Relaxed surfaces of SrCa2SiO5 (I4/mcm)

Miller indices refer to the conventional cell with roughly a = 6.6 Å, c = 10.6 Å. A slab's termination, or an adsorbate's site, needn't be the most stable one. Unless it was free, the lattice is the bulk crystal's, which may come from another functional.

A (100) slab with H2O added as an adsorbate (12 Ca, 2 H, 31 O, 6 Si and 6 Sr atoms), relaxed in r2SCAN with the first 36 atoms held:
57
Lattice="6.5684 0 0 0 10.5876 0 0 0 26.1036" pbc="T T F"
Ca 5.223 0 6.813
Ca 1.345 5.294 6.813
O 4.425 1.902 7.454
O 2.144 3.392 7.454
O 2.144 7.196 7.454
O 4.425 8.686 7.454
Si 3.284 2.647 8.361
Si 3.284 7.941 8.361
O 6.442 0 8.491
O 0.127 5.294 8.491
Sr 0 2.647 8.652
Sr 0 7.941 8.652
O 2.556 1.566 9.354
O 4.012 3.728 9.354
O 4.012 6.86 9.354
O 2.556 9.021 9.354
Ca 4.381 0 9.846
Ca 2.188 5.294 9.846
Ca 1.26 0 10.391
Ca 5.309 5.294 10.391
O 5.674 1.649 10.882
O 0.894 3.645 10.882
O 0.894 6.943 10.882
O 5.674 8.938 10.882
O 3.284 0 11.802
Si 0 2.647 11.802
Sr 3.284 2.647 11.802
O 3.284 5.294 11.802
Si 0 7.941 11.802
Sr 3.284 7.941 11.802
O 0.894 1.649 12.722
O 5.674 3.645 12.722
O 5.674 6.943 12.722
O 0.894 8.938 12.722
Ca 5.309 0 13.213
Ca 1.26 5.294 13.213
Ca 4.378 5.306 13.753
Ca 2.216 10.578 13.806
O 4.021 1.554 14.243
O 2.541 6.9 14.152
O 4.216 8.954 14.184
O 2.533 3.716 14.29
Sr 0.015 2.764 14.994
Sr 0.004 7.852 15.116
Si 3.3 7.975 15.122
O 6.385 5.295 15.174
O 6.429 0.161 15.275
Si 3.256 2.596 15.259
H 5.564 10.532 15.648
O 2.191 8.969 15.766
O 2.099 1.752 16.058
O 4.25 7.153 16.148
O 4.369 3.341 16.201
Ca 5.098 5.303 16.852
Ca 1.271 10.429 17.026
O 6.442 8.821 17.577
H 5.513 8.658 17.753

A (100) slab with H2O added as an adsorbate (12 Ca, 2 H, 31 O, 6 Si and 6 Sr atoms), relaxed in r2SCAN with the first 36 atoms held:
57
Lattice="6.5684 0 0 0 10.5876 0 0 0 26.1036" pbc="T T F"
Ca 5.223 0 6.813
Ca 1.345 5.294 6.813
O 4.425 1.902 7.454
O 2.144 3.392 7.454
O 2.144 7.196 7.454
O 4.425 8.686 7.454
Si 3.284 2.647 8.361
Si 3.284 7.941 8.361
O 6.442 0 8.491
O 0.127 5.294 8.491
Sr 0 2.647 8.652
Sr 0 7.941 8.652
O 2.556 1.566 9.354
O 4.012 3.728 9.354
O 4.012 6.86 9.354
O 2.556 9.021 9.354
Ca 4.381 0 9.846
Ca 2.188 5.294 9.846
Ca 1.26 0 10.391
Ca 5.309 5.294 10.391
O 5.674 1.649 10.882
O 0.894 3.645 10.882
O 0.894 6.943 10.882
O 5.674 8.938 10.882
O 3.284 0 11.802
Si 0 2.647 11.802
Sr 3.284 2.647 11.802
O 3.284 5.294 11.802
Si 0 7.941 11.802
Sr 3.284 7.941 11.802
O 0.894 1.649 12.722
O 5.674 3.645 12.722
O 5.674 6.943 12.722
O 0.894 8.938 12.722
Ca 5.309 0 13.213
Ca 1.26 5.294 13.213
Ca 2.184 0.023 13.79
Ca 4.381 5.259 13.752
O 4.023 1.59 14.236
O 2.504 3.707 14.236
O 3.988 9.03 14.277
O 2.646 6.802 14.359
Sr 6.567 7.957 14.907
Sr 6.547 2.639 14.957
O 6.392 5.349 15.117
O 0.118 10.583 15.061
Si 3.253 2.639 15.235
Si 3.304 7.964 15.313
O 2.127 1.849 16.118
O 4.378 3.432 16.125
O 2.108 8.659 16.188
O 4.482 7.364 16.306
Ca 5.176 5.33 16.805
Ca 1.194 10.556 16.844
H 5.665 8.244 17.408
H 0.692 8.168 17.479
O 6.469 8.572 17.888

A (100) slab (12 Ca, 30 O, 6 Si and 6 Sr atoms), relaxed in r2SCAN with the first 36 atoms held:
54
Lattice="6.5684 0 0 0 10.5876 0 0 0 26.1036" pbc="T T F"
Ca 5.223 0 6.813
Ca 1.345 5.294 6.813
O 4.425 1.902 7.454
O 2.144 3.392 7.454
O 2.144 7.196 7.454
O 4.425 8.686 7.454
Si 3.284 2.647 8.361
Si 3.284 7.941 8.361
O 6.442 0 8.491
O 0.127 5.294 8.491
Sr 0 2.647 8.652
Sr 0 7.941 8.652
O 2.556 1.566 9.354
O 4.012 3.728 9.354
O 4.012 6.86 9.354
O 2.556 9.021 9.354
Ca 4.381 0 9.846
Ca 2.188 5.294 9.846
Ca 1.26 0 10.391
Ca 5.309 5.294 10.391
O 5.674 1.649 10.882
O 0.894 3.645 10.882
O 0.894 6.943 10.882
O 5.674 8.938 10.882
O 3.284 0 11.802
Si 0 2.647 11.802
Sr 3.284 2.647 11.802
O 3.284 5.294 11.802
Si 0 7.941 11.802
Sr 3.284 7.941 11.802
O 0.894 1.649 12.722
O 5.674 3.645 12.722
O 5.674 6.943 12.722
O 0.894 8.938 12.722
Ca 5.309 0 13.213
Ca 1.26 5.294 13.213
Ca 2.187 0.001 13.758
Ca 4.38 5.294 13.757
O 2.557 6.861 14.25
O 4.012 1.568 14.251
O 2.556 3.729 14.252
O 4.009 9.024 14.252
Sr 6.568 2.647 14.953
Sr 6.567 7.937 14.954
O 0.13 0.002 15.112
O 6.438 5.295 15.114
Si 3.284 2.647 15.246
Si 3.282 7.942 15.245
O 2.143 1.904 16.153
O 4.424 3.39 16.154
O 4.424 7.199 16.152
O 2.141 8.682 16.154
Ca 1.346 -0.001 16.792
Ca 5.219 5.294 16.793
